Relaxed point defects in BSi31Ni16 (I-43m)

Each is one defect in a periodic cell, named by the atoms that it adds and removes. Nearby atoms may have rearranged, and its site needn't be the most stable one. Unless it was free, the lattice is the bulk crystal's, which may come from another functional.

One interstitial H atom (BHNi16Si31), relaxed in r2SCAN with the lattice free:
49
Lattice="5.3467 5.3753 -5.3753 5.3753 5.3467 5.3753 5.3753 -5.3753 -5.3467" pbc="T T T"
Si 8.04 -2.689 -8.015
Si 8.036 2.687 -8.04
Si 13.412 2.683 -8.015
Ni 9.398 1.325 -6.699
Ni 6.712 4.011 -6.704
Si 8.02 -2.694 -5.352
Si 8.038 0.003 -5.358
Si 8.056 2.667 -5.367
Si 10.72 2.685 -5.358
Si 13.417 2.703 -5.352
Si 10.723 0 -5.327
Si 5.363 2.754 -5.342
Si 7.969 5.36 -5.342
B 5.74 4.983 -4.965
Ni 9.37 -1.353 -4.017
Ni 6.675 1.351 -4.03
Ni 12.076 1.353 -4.017
Ni 4.001 4.011 -3.993
Ni 9.372 4.048 -4.03
Ni 6.712 6.722 -3.993
Si 5.353 -2.694 -2.685
Si 5.347 0.003 -2.667
Si 8.04 0.002 -2.665
Si 10.725 -0.002 -2.652
Si 8.007 2.716 -2.698
Si 10.721 2.683 -2.665
Si 5.363 5.36 -2.736
Si 10.72 5.376 -2.667
Si 13.417 5.37 -2.685
Si 5.338 2.667 -2.649
Si 8.056 5.385 -2.649
Ni 9.307 1.416 -1.398
Ni 6.688 -1.353 -1.335
Ni 4.006 1.325 -1.307
Ni 6.675 4.048 -1.333
Ni 12.076 4.035 -1.335
Ni 9.398 6.717 -1.307
H 10.462 0.261 -0.243
Si 5.378 0 0.018
Si 8.053 -0.002 0.02
Si 5.347 2.685 0.015
Si 8.04 2.683 0.016
Si 10.725 2.67 0.02
Si 10.723 5.345 0.018
Si 8.038 5.376 0.015
Ni 6.688 1.353 1.371
Ni 9.37 4.035 1.371
Si 5.353 2.703 2.712
Si 8.02 5.37 2.712
